Relaxed point defects in Cd5Sn3Ge2N10 (Pna21)

Each is one defect in a periodic cell, named by the atoms that it adds and removes. Nearby atoms may have rearranged, and its site needn't be the most stable one. Unless it was free, the lattice is the bulk crystal's, which may come from another functional.

One Cd vacancy (Cd79Ge32N160Sn48, charge -2), relaxed in r2SCAN:
319
Lattice="11.7745 0 0 5.8873 0 -11.2219 0 35.291 0" pbc="T T T"
Sn 6.317 0.922 -11.215
Sn 12.217 7.894 -11.219
Sn 9.255 16.709 -11.205
Sn 15.142 16.709 -11.205
N 9.15 2.771 -9.371
N 15.039 2.765 -9.365
N 6.202 14.878 -9.359
N 12.09 14.878 -9.359
N 9.186 23.917 -9.358
N 15.073 23.916 -9.356
N 6.242 29.023 -9.37
N 12.131 29.024 -9.374
N 6.243 0.781 -9.177
N 12.148 0.793 -9.177
N 6.214 7.718 -9.166
N 12.102 7.719 -9.164
N 9.158 9.936 -9.165
N 15.045 9.936 -9.165
N 9.184 16.848 -9.159
N 15.071 16.848 -9.159
N 6.257 21.814 -9.175
N 12.144 21.815 -9.174
N 9.207 31.117 -9.247
N 15.112 31.116 -9.18
N 9.386 34.19 -9.059
N 6.411 4.657 -8.977
N 12.3 4.659 -8.979
N 9.545 6.065 -8.96
N 15.431 6.062 -8.96
N 6.602 11.586 -8.959
N 12.489 11.587 -8.958
N 9.355 12.995 -8.972
N 15.242 12.995 -8.972
N 6.435 18.757 -8.973
N 12.322 18.758 -8.972
N 9.583 20.185 -8.978
N 15.47 20.184 -8.978
N 6.419 25.666 -8.976
N 12.305 25.671 -8.965
N 9.358 27.27 -8.975
N 15.25 27.27 -8.967
N 6.666 32.763 -9.044
N 12.525 32.751 -9.028
N 15.294 34.159 -8.982
Ge 8.451 32.652 -8.458
Cd 8.391 0.836 -8.448
Cd 14.3 0.824 -8.434
Cd 5.346 2.674 -8.429
Cd 11.232 2.686 -8.446
Sn 8.389 4.414 -8.427
Sn 14.278 4.41 -8.425
Ge 5.455 6.17 -8.418
Ge 11.342 6.171 -8.418
Cd 8.377 7.923 -8.428
Cd 14.266 7.922 -8.428
Cd 5.432 9.7 -8.426
Cd 11.32 9.701 -8.426
Ge 8.399 11.468 -8.414
Ge 14.286 11.468 -8.414
Sn 5.446 13.216 -8.422
Sn 11.333 13.216 -8.422
Cd 8.284 14.931 -8.433
Cd 14.171 14.931 -8.433
Cd 5.447 16.784 -8.431
Cd 11.334 16.784 -8.43
Sn 8.415 18.588 -8.4
Sn 14.302 18.587 -8.4
Ge 5.486 20.292 -8.421
Ge 11.373 20.293 -8.42
Cd 8.398 22.052 -8.427
Cd 14.286 22.05 -8.426
Cd 5.362 23.772 -8.428
Cd 11.247 23.771 -8.428
Sn 8.384 25.56 -8.421
Sn 14.274 25.559 -8.419
Sn 5.447 27.406 -8.419
Sn 11.326 27.409 -8.426
Cd 8.3 29.225 -8.442
Cd 14.19 29.216 -8.422
Cd 11.32 30.918 -8.425
Cd 5.508 30.959 -8.374
Ge 14.314 32.643 -8.444
Sn 11.345 34.344 -8.425
Sn 5.504 34.32 -8.347
N 8.668 32.563 -6.655
N 5.525 6.285 -6.553
N 11.414 6.279 -6.552
N 5.57 20.401 -6.552
N 11.457 20.406 -6.551
N 14.347 32.516 -6.576
N 8.474 11.377 -6.548
N 14.36 11.377 -6.549
N 8.466 4.19 -6.375
N 14.338 4.185 -6.374
N 5.519 13.473 -6.37
N 11.406 13.473 -6.37
N 8.482 18.439 -6.354
N 14.368 18.439 -6.354
N 8.506 25.347 -6.366
N 14.385 25.349 -6.363
N 5.571 27.508 -6.364
N 11.425 27.561 -6.369
N 11.389 34.507 -6.378
N 5.525 34.529 -6.349
N 8.285 1.147 -6.192
N 14.182 1.125 -6.179
N 5.143 2.586 -6.173
N 11.031 2.551 -6.186
N 8.298 8.03 -6.154
N 14.187 8.027 -6.154
N 5.356 9.63 -6.153
N 11.245 9.626 -6.152
N 8.086 15.105 -6.172
N 13.973 15.104 -6.172
N 5.347 16.526 -6.167
N 11.235 16.527 -6.167
N 8.308 22.291 -6.166
N 14.194 22.29 -6.166
N 5.17 23.684 -6.161
N 11.062 23.695 -6.159
N 8.092 29.223 -6.181
N 13.971 29.232 -6.162
N 5.294 30.513 -6.238
N 11.187 30.606 -6.172
Sn 3.402 30.876 -5.657
Cd 12.262 32.556 -5.671
Cd 3.437 34.379 -5.655
Sn 6.298 0.931 -5.626
Sn 12.199 0.924 -5.626
Ge 3.351 2.646 -5.629
Ge 9.24 2.646 -5.63
Cd 6.323 4.391 -5.621
Cd 12.201 4.376 -5.626
Cd 3.471 6.088 -5.619
Cd 9.359 6.095 -5.616
Sn 6.329 7.898 -5.61
Sn 12.218 7.894 -5.61
Sn 3.386 9.743 -5.61
Sn 9.275 9.743 -5.61
Cd 6.414 11.537 -5.617
Cd 12.301 11.536 -5.618
Cd 3.376 13.25 -5.621
Cd 9.264 13.251 -5.621
Ge 6.295 14.999 -5.616
Ge 12.182 14.999 -5.616
Sn 3.367 16.708 -5.596
Sn 9.255 16.709 -5.595
Cd 6.331 18.512 -5.622
Cd 12.217 18.516 -5.623
Cd 3.488 20.369 -5.626
Cd 9.375 20.369 -5.626
Sn 6.328 22.069 -5.617
Sn 12.215 22.075 -5.617
Ge 3.376 23.825 -5.614
Ge 9.266 23.825 -5.613
Cd 6.344 25.569 -5.616
Cd 12.222 25.6 -5.627
Cd 3.394 27.393 -5.649
Cd 9.259 27.389 -5.633
Ge 6.288 29.103 -5.641
Ge 12.178 29.118 -5.625
Sn 9.172 30.922 -5.644
Cd 9.174 34.4 -5.637
N 3.257 2.778 -3.759
N 9.154 2.776 -3.759
N 6.252 28.988 -3.768
N 12.121 29.005 -3.756
N 6.202 14.878 -3.748
N 12.09 14.877 -3.748
N 3.295 23.911 -3.749
N 9.184 23.913 -3.747
N 6.245 0.821 -3.572
N 12.134 0.803 -3.577
N 6.213 7.722 -3.554
N 12.101 7.72 -3.554
N 3.271 9.938 -3.555
N 9.158 9.937 -3.554
N 6.258 21.809 -3.565
N 12.144 21.812 -3.566
N 3.303 31.115 -3.602
N 9.2 31.128 -3.583
N 3.296 16.848 -3.549
N 9.184 16.848 -3.549
N 6.414 4.665 -3.361
N 12.297 4.662 -3.366
N 3.468 12.996 -3.36
N 9.355 12.995 -3.36
N 6.435 18.756 -3.359
N 12.322 18.757 -3.36
N 3.696 20.183 -3.366
N 9.583 20.183 -3.366
N 12.3 25.662 -3.354
N 3.473 27.26 -3.367
N 9.353 27.265 -3.356
N 12.522 32.753 -3.408
N 3.492 34.178 -3.386
N 9.378 34.183 -3.378
N 3.658 6.068 -3.349
N 9.544 6.068 -3.347
N 6.602 11.587 -3.346
N 12.489 11.587 -3.347
N 6.413 25.652 -3.342
N 6.656 32.745 -3.319
Cd 5.486 30.943 -2.959
Cd 2.511 0.842 -2.853
Cd 2.409 29.204 -2.852
Cd 11.327 30.91 -2.855
Ge 2.54 32.646 -2.853
Sn 5.5 34.327 -2.875
Cd 8.384 0.848 -2.839
Cd 5.337 2.697 -2.831
Cd 11.23 2.692 -2.831
Sn 2.501 4.419 -2.815
Sn 8.391 4.417 -2.814
Ge 5.455 6.175 -2.805
Ge 11.342 6.174 -2.806
Cd 2.491 7.925 -2.819
Cd 8.377 7.926 -2.817
Cd 5.431 9.703 -2.814
Cd 11.319 9.702 -2.815
Ge 2.512 11.468 -2.803
Ge 8.399 11.468 -2.802
Sn 5.446 13.217 -2.81
Sn 11.333 13.216 -2.81
Cd 2.396 14.931 -2.822
Cd 8.283 14.931 -2.822
Cd 5.447 16.783 -2.819
Cd 11.335 16.783 -2.819
Sn 2.527 18.586 -2.789
Sn 8.415 18.586 -2.789
Ge 5.486 20.29 -2.808
Ge 11.373 20.292 -2.809
Cd 2.509 22.047 -2.816
Cd 8.398 22.049 -2.815
Cd 5.353 23.756 -2.815
Cd 11.245 23.763 -2.818
Sn 2.496 25.555 -2.816
Sn 8.382 25.553 -2.808
Sn 5.439 27.396 -2.814
Sn 11.32 27.397 -2.81
Cd 8.294 29.219 -2.832
Ge 8.412 32.654 -2.822
Sn 11.354 34.352 -2.829
N 2.616 32.517 -0.986
N 5.526 6.279 -0.938
N 11.415 6.274 -0.939
N 2.586 11.376 -0.937
N 8.473 11.375 -0.936
N 5.571 20.408 -0.939
N 11.458 20.408 -0.94
N 8.561 32.528 -0.942
N 2.573 4.184 -0.763
N 8.464 4.176 -0.762
N 5.519 13.474 -0.758
N 11.407 13.473 -0.759
N 2.615 25.349 -0.759
N 8.503 25.35 -0.751
N 5.56 27.57 -0.757
N 11.441 27.569 -0.755
N 5.531 34.514 -0.802
N 11.434 34.502 -0.785
N 2.595 18.44 -0.743
N 8.482 18.44 -0.742
N 2.4 1.137 -0.59
N 8.295 1.121 -0.571
N 5.144 2.549 -0.568
N 11.031 2.539 -0.572
N 2.199 15.105 -0.561
N 8.086 15.105 -0.561
N 5.348 16.528 -0.555
N 11.235 16.527 -0.556
N 2.421 22.293 -0.554
N 8.308 22.293 -0.554
N 2.231 29.22 -0.58
N 8.124 29.233 -0.557
N 5.372 30.623 -0.631
N 11.259 30.621 -0.589
N 2.411 8.026 -0.544
N 8.299 8.025 -0.543
N 5.356 9.625 -0.541
N 11.243 9.624 -0.542
N 5.174 23.699 -0.545
N 11.061 23.698 -0.548
Sn 3.401 30.864 -0.066
Cd 6.439 32.58 -0.094
Cd 3.398 34.42 -0.08
Sn 6.31 0.921 -0.006
Ge 3.352 2.643 -0.018
Ge 9.24 2.636 -0.012
Cd 0.428 4.371 -0.013
Cd 6.319 4.376 -0.016
Cd 3.47 6.091 -0.006
Cd 9.358 6.088 -0.006
Sn 0.442 7.892 0.001
Sn 3.386 9.741 0.001
Sn 9.274 9.741 0.001
Cd 0.525 11.534 -0.007
Cd 6.413 11.535 -0.007
Cd 3.376 13.251 -0.01
Cd 9.264 13.25 -0.01
Ge 0.408 14.999 -0.005
Ge 6.295 14.999 -0.005
Cd 0.443 18.516 -0.013
Cd 6.33 18.517 -0.012
Cd 3.488 20.37 -0.015
Cd 9.375 20.37 -0.015
Sn 0.441 22.078 -0.004
Sn 6.328 22.078 -0.004
Ge 3.378 23.827 -0.001
Ge 9.266 23.826 0.001
Cd 0.453 25.597 -0.017
Cd 6.34 25.598 -0.014
Cd 3.393 27.371 -0.023
Cd 9.278 27.374 -0.015
Ge 0.44 29.115 -0.012
Ge 6.322 29.127 -0.023
Sn 9.291 30.87 -0.004
Cd 0.545 32.576 -0.046
Cd 9.299 34.42 -0.01

N in place of one Ge atom (Cd80Ge31N161Sn48, charge +1), loosely relaxed in r2SCAN:
320
Lattice="11.7745 0 0 5.8873 0 -11.2219 0 35.291 0" pbc="T T T"
Sn 9.278 9.759 -11.219
Sn 15.155 9.765 -11.217
Sn 15.197 16.583 -11.19
Sn 9.098 16.663 -11.19
N 6.196 14.912 -9.716
N 9.144 2.778 -9.372
N 15.032 2.779 -9.372
N 12.072 14.875 -9.359
N 9.193 23.9 -9.363
N 15.08 23.898 -9.362
N 6.248 29.01 -9.367
N 12.135 29.009 -9.367
N 6.24 0.804 -9.176
N 12.128 0.803 -9.176
N 6.208 7.738 -9.172
N 12.096 7.732 -9.172
N 15.036 9.95 -9.162
N 9.161 9.951 -9.163
N 9.14 16.833 -9.155
N 15.095 16.81 -9.16
N 6.263 21.797 -9.179
N 12.15 21.795 -9.181
N 9.205 31.116 -9.191
N 15.093 31.116 -9.191
N 6.407 4.674 -8.984
N 12.294 4.671 -8.983
N 9.541 6.076 -8.967
N 15.428 6.076 -8.968
N 6.604 11.596 -8.985
N 12.477 11.601 -8.968
N 9.334 13.012 -8.983
N 15.228 13.003 -9.001
N 12.331 18.736 -9
N 6.437 18.75 -8.988
N 9.59 20.163 -8.986
N 15.471 20.163 -8.984
N 6.422 25.655 -8.971
N 12.309 25.653 -8.971
N 9.366 27.256 -8.972
N 15.253 27.256 -8.972
N 12.529 32.75 -8.994
N 6.642 32.75 -8.995
N 9.38 34.176 -8.989
N 15.267 34.176 -8.989
Sn 5.449 13.249 -8.572
Cd 8.24 14.922 -8.468
Cd 5.478 16.762 -8.505
Cd 11.307 16.784 -8.458
Cd 8.391 0.865 -8.447
Cd 14.279 0.865 -8.447
Cd 5.339 2.721 -8.448
Cd 11.226 2.719 -8.447
Sn 8.386 4.435 -8.434
Sn 14.273 4.435 -8.433
Ge 5.451 6.193 -8.424
Ge 11.338 6.19 -8.422
Cd 8.373 7.941 -8.433
Cd 14.258 7.938 -8.431
Cd 5.421 9.72 -8.427
Cd 11.322 9.714 -8.415
Ge 8.396 11.479 -8.416
Ge 14.271 11.479 -8.416
Sn 11.312 13.218 -8.418
Cd 14.144 14.92 -8.425
Sn 8.408 18.587 -8.388
Sn 14.308 18.559 -8.417
Ge 5.484 20.279 -8.425
Ge 11.382 20.27 -8.43
Cd 8.406 22.028 -8.431
Cd 14.29 22.027 -8.431
Cd 5.366 23.742 -8.433
Cd 11.253 23.74 -8.433
Sn 8.391 25.535 -8.427
Sn 14.278 25.535 -8.427
Sn 5.447 27.384 -8.428
Sn 11.335 27.383 -8.428
Cd 8.308 29.184 -8.439
Cd 14.195 29.183 -8.439
Cd 5.461 30.898 -8.443
Cd 11.348 30.897 -8.443
Ge 8.433 32.646 -8.437
Ge 14.32 32.645 -8.437
Sn 5.473 34.355 -8.418
Sn 11.361 34.354 -8.418
N 5.523 6.294 -6.558
N 11.409 6.293 -6.555
N 5.576 20.392 -6.557
N 11.463 20.389 -6.561
N 8.517 32.524 -6.568
N 14.404 32.523 -6.568
N 8.471 11.401 -6.549
N 14.336 11.396 -6.548
N 5.533 13.525 -6.506
N 8.458 4.185 -6.382
N 14.345 4.185 -6.381
N 11.399 13.478 -6.369
N 14.367 18.427 -6.367
N 8.507 25.341 -6.37
N 14.393 25.341 -6.37
N 5.562 27.569 -6.371
N 11.449 27.569 -6.371
N 5.538 34.499 -6.371
N 11.425 34.499 -6.371
N 8.484 18.435 -6.345
N 8.29 1.126 -6.182
N 14.177 1.125 -6.182
N 5.14 2.551 -6.186
N 11.027 2.551 -6.186
N 8.294 8.044 -6.158
N 14.18 8.04 -6.157
N 5.35 9.655 -6.153
N 8.089 15.107 -6.209
N 13.976 15.098 -6.18
N 5.351 16.536 -6.233
N 11.239 16.527 -6.197
N 8.314 22.282 -6.171
N 14.201 22.281 -6.17
N 5.181 23.688 -6.162
N 11.069 23.685 -6.161
N 8.123 29.225 -6.168
N 14.01 29.225 -6.168
N 5.369 30.631 -6.182
N 11.256 30.631 -6.181
N 11.243 9.653 -6.139
Cd 6.398 11.585 -5.662
Cd 3.407 13.259 -5.655
Ge 6.295 15.015 -5.664
Sn 6.309 0.943 -5.612
Sn 12.196 0.943 -5.612
Ge 3.347 2.654 -5.629
Ge 9.235 2.654 -5.629
Cd 6.313 4.401 -5.635
Cd 12.2 4.4 -5.632
Cd 3.466 6.109 -5.625
Cd 9.35 6.111 -5.625
Sn 6.323 7.918 -5.617
Sn 12.21 7.914 -5.611
Sn 3.376 9.761 -5.619
Sn 9.266 9.762 -5.611
Cd 12.288 11.565 -5.57
Cd 9.273 13.264 -5.594
Ge 12.184 15.006 -5.636
Sn 3.374 16.699 -5.615
Sn 9.27 16.702 -5.605
Cd 6.332 18.504 -5.622
Cd 12.219 18.5 -5.627
Cd 3.492 20.353 -5.638
Cd 9.384 20.359 -5.622
Sn 6.334 22.059 -5.622
Sn 12.221 22.055 -5.622
Ge 3.383 23.812 -5.617
Ge 9.271 23.812 -5.617
Cd 6.342 25.578 -5.631
Cd 12.229 25.577 -5.631
Cd 3.396 27.35 -5.633
Cd 9.283 27.35 -5.633
Ge 6.325 29.108 -5.623
Ge 12.212 29.108 -5.623
Sn 3.388 30.863 -5.632
Sn 9.276 30.863 -5.631
Cd 6.433 32.576 -5.643
Cd 12.321 32.576 -5.643
Cd 3.386 34.428 -5.642
Cd 9.273 34.428 -5.641
N 3.255 2.782 -3.76
N 9.144 2.782 -3.76
N 6.179 14.878 -3.794
N 12.097 14.913 -3.769
N 3.305 23.901 -3.751
N 9.194 23.901 -3.751
N 6.248 29.009 -3.757
N 12.135 29.009 -3.757
N 6.24 0.804 -3.565
N 12.127 0.805 -3.564
N 6.206 7.738 -3.562
N 12.095 7.744 -3.554
N 3.25 9.968 -3.563
N 9.151 9.966 -3.555
N 3.29 16.827 -3.558
N 9.226 16.823 -3.55
N 6.265 21.787 -3.569
N 12.152 21.785 -3.567
N 3.317 31.116 -3.58
N 9.205 31.116 -3.58
N 6.407 4.674 -3.374
N 12.293 4.679 -3.369
N 3.653 6.081 -3.355
N 9.54 6.083 -3.354
N 6.609 11.624 -3.371
N 3.447 13.027 -3.372
N 12.314 18.727 -3.356
N 3.709 20.162 -3.373
N 9.584 20.163 -3.361
N 6.423 25.652 -3.357
N 12.31 25.653 -3.357
N 3.479 27.256 -3.359
N 9.366 27.256 -3.359
N 6.642 32.75 -3.383
N 12.529 32.75 -3.382
N 3.493 34.177 -3.378
N 9.38 34.177 -3.378
N 12.459 11.656 -3.271
N 9.388 13.036 -3.302
N 6.451 18.722 -3.35
Cd 2.504 0.867 -2.836
Cd 8.391 0.867 -2.837
Cd 5.339 2.722 -2.837
Cd 11.226 2.723 -2.837
Sn 2.498 4.439 -2.822
Sn 8.386 4.439 -2.823
Ge 5.45 6.194 -2.812
Ge 11.336 6.199 -2.809
Cd 2.487 7.948 -2.822
Cd 8.37 7.949 -2.826
Cd 5.428 9.73 -2.834
Cd 11.308 9.731 -2.817
Ge 2.502 11.495 -2.799
Ge 8.405 11.499 -2.8
Sn 5.426 13.231 -2.817
Cd 2.363 14.94 -2.81
Cd 8.245 14.947 -2.844
Cd 5.426 16.77 -2.814
Cd 11.365 16.763 -2.776
Sn 2.528 18.575 -2.807
Sn 8.436 18.551 -2.788
Ge 5.5 20.263 -2.811
Ge 11.374 20.268 -2.807
Cd 2.52 22.027 -2.822
Cd 8.403 22.029 -2.821
Cd 5.366 23.737 -2.823
Cd 11.254 23.738 -2.822
Sn 2.505 25.535 -2.814
Sn 8.393 25.535 -2.813
Sn 5.448 27.383 -2.816
Sn 11.335 27.383 -2.816
Cd 2.42 29.184 -2.828
Cd 8.307 29.184 -2.828
Cd 5.46 30.897 -2.832
Cd 11.348 30.897 -2.832
Ge 2.545 32.646 -2.825
Ge 8.433 32.646 -2.825
Sn 5.473 34.355 -2.807
Sn 11.361 34.355 -2.807
Sn 11.358 13.329 -2.733
N 2.63 32.522 -0.956
N 8.517 32.522 -0.956
N 5.525 6.292 -0.945
N 11.41 6.308 -0.942
N 2.583 11.391 -0.938
N 8.48 11.414 -0.931
N 5.596 20.358 -0.94
N 11.459 20.359 -0.935
N 2.57 4.187 -0.77
N 8.459 4.189 -0.77
N 5.43 13.472 -0.758
N 2.564 18.417 -0.761
N 2.62 25.331 -0.757
N 8.509 25.33 -0.757
N 5.563 27.565 -0.759
N 11.45 27.565 -0.758
N 5.539 34.498 -0.759
N 11.425 34.5 -0.759
N 8.564 18.336 -0.738
N 2.403 1.126 -0.572
N 8.291 1.128 -0.573
N 5.14 2.551 -0.576
N 11.028 2.555 -0.575
N 8.297 8.05 -0.552
N 5.355 9.643 -0.559
N 11.498 13.758 -0.581
N 8.019 15.09 -0.586
N 5.216 16.478 -0.555
N 2.43 22.262 -0.558
N 8.316 22.264 -0.558
N 5.181 23.672 -0.554
N 11.07 23.669 -0.553
N 2.236 29.222 -0.557
N 8.123 29.222 -0.557
N 5.369 30.628 -0.571
N 11.256 30.628 -0.571
N 2.409 8.048 -0.547
N 11.242 9.68 -0.537
N 1.812 15.051 -0.503
N 11.397 16.236 -0.479
Sn 0.421 0.945 -0.002
Sn 6.309 0.943 -0.002
Ge 3.348 2.655 -0.019
Ge 9.236 2.657 -0.019
Cd 0.425 4.408 -0.024
Cd 6.314 4.399 -0.022
Cd 3.464 6.113 -0.015
Cd 9.352 6.115 -0.015
Sn 0.439 7.933 -0.004
Sn 6.327 7.914 -0.006
Cd 0.54 11.589 -0.024
Cd 6.397 11.556 -0.013
Cd 3.278 13.285 -0.005
Cd 9.246 13.283 -0.014
N 0.356 14.974 -0.015
Ge 6.228 14.986 -0.001
Cd 6.345 18.44 -0.037
Cd 0.441 18.461 -0.011
Cd 3.504 20.33 -0.022
Cd 9.372 20.328 -0.02
Sn 0.447 22.039 -0.009
Sn 6.335 22.044 -0.011
Ge 3.383 23.799 -0.006
Ge 9.272 23.798 -0.005
Cd 0.453 25.567 -0.022
Cd 6.341 25.568 -0.022
Cd 3.396 27.345 -0.023
Cd 9.283 27.344 -0.023
Ge 0.438 29.106 -0.011
Ge 6.325 29.106 -0.011
Sn 3.388 30.861 -0.021
Sn 9.276 30.861 -0.021
Cd 0.546 32.575 -0.033
Cd 6.433 32.574 -0.032
Cd 3.386 34.428 -0.031
Cd 9.273 34.428 -0.031
